Relaxed structures from a DFT study of SiClF3 adsorbed on Si-terminated Mo3Si(110)

They can include metastable forms and reference structures, such as a clean host or a free molecule. Learned potentials proposed many of the starting structures, and made any amorphous part.

A slab (ClF3Mo48Si25), relaxed in rev-vdW-DF2 with the first 32 atoms held:
77
Lattice="11.9807 0 0 -3.9936 11.2955 0 0 0 25" pbc="T T F"
Si 5.99 0 6
Si 9.984 1.412 6
Si 1.997 2.824 6
Si 5.99 4.236 6
Si -1.997 5.648 6
Si 1.997 7.06 6
Si 5.99 8.472 6
Si -1.997 9.884 6
Mo 0.499 0.706 6.865
Mo 3.494 0.706 6.865
Mo -0.499 3.53 6.865
Mo 8.486 3.53 6.865
Mo 4.493 6.354 6.865
Mo 7.488 6.354 6.865
Mo 0.499 9.178 6.865
Mo 3.494 9.178 6.865
Mo 7.987 0.706 7.729
Mo 5.99 2.118 7.729
Mo 3.994 3.53 7.729
Mo 1.997 4.942 7.729
Mo 0 6.354 7.729
Mo -1.997 7.766 7.729
Mo 7.987 9.178 7.729
Mo 5.99 10.589 7.729
Mo 1.498 2.118 8.594
Mo 10.483 2.118 8.594
Mo 6.489 4.942 8.594
Mo 9.485 4.942 8.594
Mo 2.496 7.766 8.594
Mo 5.491 7.766 8.594
Mo -1.498 10.589 8.594
Mo 1.498 10.589 8.594
Si 0.009 0.012 9.439
Si 3.984 1.398 9.438
Si 7.996 2.837 9.438
Si -0.009 4.222 9.437
Si 4.003 5.662 9.438
Si 7.977 7.046 9.438
Si 0.009 8.485 9.438
Si 3.984 9.869 9.438
Mo 9.425 0.62 10.315
Mo 6.549 0.791 10.317
Mo 5.431 3.445 10.318
Mo 2.556 3.615 10.316
Mo 1.437 6.269 10.318
Mo -1.438 6.438 10.318
Mo -2.557 9.093 10.317
Mo 6.55 9.263 10.32
Mo 1.996 0.706 11.163
Mo 0 2.117 11.162
Mo 9.984 3.53 11.161
Mo 7.987 4.941 11.162
Mo 5.99 6.354 11.163
Mo 3.993 7.766 11.163
Mo 1.996 9.177 11.162
Mo 0 10.59 11.162
Mo 4.447 2.053 12.105
Mo 7.532 2.183 12.105
Mo 0.454 4.877 12.105
Mo 3.54 5.007 12.104
Mo 8.44 7.7 12.103
Mo -0.452 7.829 12.105
Mo 4.446 10.524 12.103
Mo 7.532 10.653 12.114
Si 6.035 0.063 12.688
Si 9.933 1.351 12.68
Si 2.044 2.889 12.682
Si 5.945 4.172 12.688
Si -1.952 5.71 12.688
Si 1.952 6.995 12.688
Si 6.035 8.536 12.69
Si -2.039 9.817 12.685
F 7.773 11.095 15.402
F 2.027 1.011 15.706
Cl -0.388 2.722 15.878
Si 0.526 0.955 16.19
F 0.508 0.591 17.725

A slab (ClF3Mo48Si25), relaxed in rev-vdW-DF2 with the first 32 atoms held:
77
Lattice="11.9807 0 0 -3.9936 11.2955 0 0 0 25" pbc="T T F"
Si 5.99 0 6
Si 9.984 1.412 6
Si 1.997 2.824 6
Si 5.99 4.236 6
Si -1.997 5.648 6
Si 1.997 7.06 6
Si 5.99 8.472 6
Si -1.997 9.884 6
Mo 0.499 0.706 6.865
Mo 3.494 0.706 6.865
Mo -0.499 3.53 6.865
Mo 8.486 3.53 6.865
Mo 4.493 6.354 6.865
Mo 7.488 6.354 6.865
Mo 0.499 9.178 6.865
Mo 3.494 9.178 6.865
Mo 7.987 0.706 7.729
Mo 5.99 2.118 7.729
Mo 3.994 3.53 7.729
Mo 1.997 4.942 7.729
Mo 0 6.354 7.729
Mo -1.997 7.766 7.729
Mo 7.987 9.178 7.729
Mo 5.99 10.589 7.729
Mo 1.498 2.118 8.594
Mo 10.483 2.118 8.594
Mo 6.489 4.942 8.594
Mo 9.485 4.942 8.594
Mo 2.496 7.766 8.594
Mo 5.491 7.766 8.594
Mo -1.498 10.589 8.594
Mo 1.498 10.589 8.594
Si 0.009 0.014 9.438
Si 3.984 1.399 9.438
Si 7.997 2.837 9.438
Si -0.01 4.222 9.438
Si 4.003 5.661 9.437
Si 7.978 7.047 9.438
Si 0.01 8.485 9.437
Si 3.985 9.871 9.44
Mo 9.424 0.621 10.319
Mo 6.55 0.79 10.316
Mo 5.431 3.445 10.317
Mo 2.556 3.615 10.318
Mo 1.438 6.269 10.316
Mo -1.437 6.439 10.318
Mo -2.556 9.093 10.318
Mo 6.549 9.263 10.316
Mo 1.997 0.707 11.162
Mo 0 2.118 11.162
Mo 9.984 3.53 11.162
Mo 7.987 4.942 11.162
Mo 5.99 6.353 11.161
Mo 3.994 7.766 11.163
Mo 1.998 9.178 11.164
Mo 0 10.589 11.161
Mo 4.446 2.055 12.105
Mo 7.535 2.184 12.102
Mo 0.453 4.876 12.104
Mo 3.541 5.007 12.105
Mo 8.443 7.701 12.105
Mo -0.453 7.831 12.105
Mo 4.448 10.526 12.114
Mo 7.535 10.656 12.102
Si 6.031 0.068 12.682
Si 9.939 1.348 12.689
Si 2.042 2.888 12.688
Si 5.946 4.173 12.688
Si -1.951 5.711 12.688
Si 1.95 6.994 12.683
Si 6.041 8.533 12.682
Si -2.041 9.821 12.688
F 4.178 10.153 15.341
F 3.947 7.617 15.669
F 1.859 9.111 15.704
Si 3.382 9.023 16.111
Cl 3.593 9.269 18.096

A slab (ClF3Mo48Si25), relaxed in rev-vdW-DF2 with the first 32 atoms held:
77
Lattice="11.9807 0 0 -3.9936 11.2955 0 0 0 25" pbc="T T F"
Si 5.99 0 6
Si 9.984 1.412 6
Si 1.997 2.824 6
Si 5.99 4.236 6
Si -1.997 5.648 6
Si 1.997 7.06 6
Si 5.99 8.472 6
Si -1.997 9.884 6
Mo 0.499 0.706 6.865
Mo 3.494 0.706 6.865
Mo -0.499 3.53 6.865
Mo 8.486 3.53 6.865
Mo 4.493 6.354 6.865
Mo 7.488 6.354 6.865
Mo 0.499 9.178 6.865
Mo 3.494 9.178 6.865
Mo 7.987 0.706 7.729
Mo 5.99 2.118 7.729
Mo 3.994 3.53 7.729
Mo 1.997 4.942 7.729
Mo 0 6.354 7.729
Mo -1.997 7.766 7.729
Mo 7.987 9.178 7.729
Mo 5.99 10.589 7.729
Mo 1.498 2.118 8.594
Mo 10.483 2.118 8.594
Mo 6.489 4.942 8.594
Mo 9.485 4.942 8.594
Mo 2.496 7.766 8.594
Mo 5.491 7.766 8.594
Mo -1.498 10.589 8.594
Mo 1.498 10.589 8.594
Si 0.009 0.013 9.438
Si 3.984 1.399 9.437
Si 7.997 2.838 9.438
Si -0.01 4.222 9.438
Si 4.003 5.661 9.438
Si 7.978 7.045 9.438
Si 0.009 8.484 9.439
Si 3.984 9.87 9.438
Mo 9.425 0.621 10.318
Mo 6.549 0.791 10.315
Mo 5.431 3.445 10.318
Mo 2.556 3.614 10.318
Mo 1.437 6.27 10.317
Mo -1.437 6.439 10.32
Mo -2.556 9.092 10.315
Mo 6.549 9.262 10.317
Mo 1.997 0.706 11.161
Mo 0 2.117 11.163
Mo 9.984 3.53 11.163
Mo 7.987 4.942 11.163
Mo 5.99 6.353 11.162
Mo 3.994 7.766 11.162
Mo 1.996 9.177 11.163
Mo 0 10.588 11.162
Mo 4.448 2.053 12.106
Mo 7.534 2.183 12.104
Mo 0.453 4.876 12.104
Mo 3.541 5.006 12.105
Mo 8.44 7.7 12.103
Mo -0.455 7.83 12.114
Mo 4.447 10.525 12.105
Mo 7.532 10.655 12.105
Si 6.037 0.065 12.681
Si 9.938 1.348 12.688
Si 2.042 2.886 12.688
Si 5.946 4.171 12.688
Si -1.951 5.712 12.69
Si 1.955 6.993 12.685
Si 6.035 8.535 12.688
Si -2.047 9.822 12.68
F -0.173 8.323 15.419
F 2.025 9.613 15.716
Cl -0.447 11.245 15.859
Si 0.523 9.514 16.195
F 0.512 9.167 17.734

A slab (ClF3Mo48Si25), relaxed in rev-vdW-DF2 with the first 32 atoms held:
77
Lattice="11.9807 0 0 -3.9936 11.2955 0 0 0 25" pbc="T T F"
Si 5.99 0 6
Si 9.984 1.412 6
Si 1.997 2.824 6
Si 5.99 4.236 6
Si -1.997 5.648 6
Si 1.997 7.06 6
Si 5.99 8.472 6
Si -1.997 9.884 6
Mo 0.499 0.706 6.865
Mo 3.494 0.706 6.865
Mo -0.499 3.53 6.865
Mo 8.486 3.53 6.865
Mo 4.493 6.354 6.865
Mo 7.488 6.354 6.865
Mo 0.499 9.178 6.865
Mo 3.494 9.178 6.865
Mo 7.987 0.706 7.729
Mo 5.99 2.118 7.729
Mo 3.994 3.53 7.729
Mo 1.997 4.942 7.729
Mo 0 6.354 7.729
Mo -1.997 7.766 7.729
Mo 7.987 9.178 7.729
Mo 5.99 10.589 7.729
Mo 1.498 2.118 8.594
Mo 10.483 2.118 8.594
Mo 6.489 4.942 8.594
Mo 9.485 4.942 8.594
Mo 2.496 7.766 8.594
Mo 5.491 7.766 8.594
Mo -1.498 10.589 8.594
Mo 1.498 10.589 8.594
Si 0.01 0.014 9.438
Si 3.984 1.399 9.438
Si 7.997 2.838 9.438
Si -0.01 4.222 9.438
Si 4.003 5.661 9.438
Si 7.978 7.047 9.438
Si 0.01 8.485 9.437
Si 3.985 9.871 9.439
Mo 9.424 0.62 10.32
Mo 6.551 0.79 10.316
Mo 5.431 3.445 10.317
Mo 2.556 3.615 10.318
Mo 1.438 6.269 10.315
Mo -1.437 6.439 10.318
Mo -2.555 9.093 10.318
Mo 6.549 9.263 10.317
Mo 1.998 0.707 11.163
Mo 0 2.118 11.163
Mo 9.984 3.53 11.163
Mo 7.988 4.942 11.162
Mo 5.99 6.353 11.162
Mo 3.994 7.766 11.163
Mo 1.998 9.178 11.162
Mo 0.001 10.589 11.161
Mo 4.446 2.055 12.105
Mo 7.534 2.184 12.103
Mo 0.453 4.877 12.104
Mo 3.541 5.006 12.105
Mo 8.442 7.7 12.105
Mo -0.453 7.83 12.105
Mo 4.448 10.527 12.114
Mo 7.535 10.655 12.103
Si 6.032 0.068 12.681
Si 9.939 1.348 12.69
Si 2.042 2.888 12.688
Si 5.946 4.173 12.688
Si -1.951 5.711 12.688
Si 1.951 6.994 12.682
Si 6.04 8.533 12.684
Si -2.04 9.82 12.688
F 4.149 10.129 15.404
F 3.772 7.608 15.694
Cl 1.343 9.298 15.886
Si 3.315 9.036 16.188
F 3.659 9.166 17.723
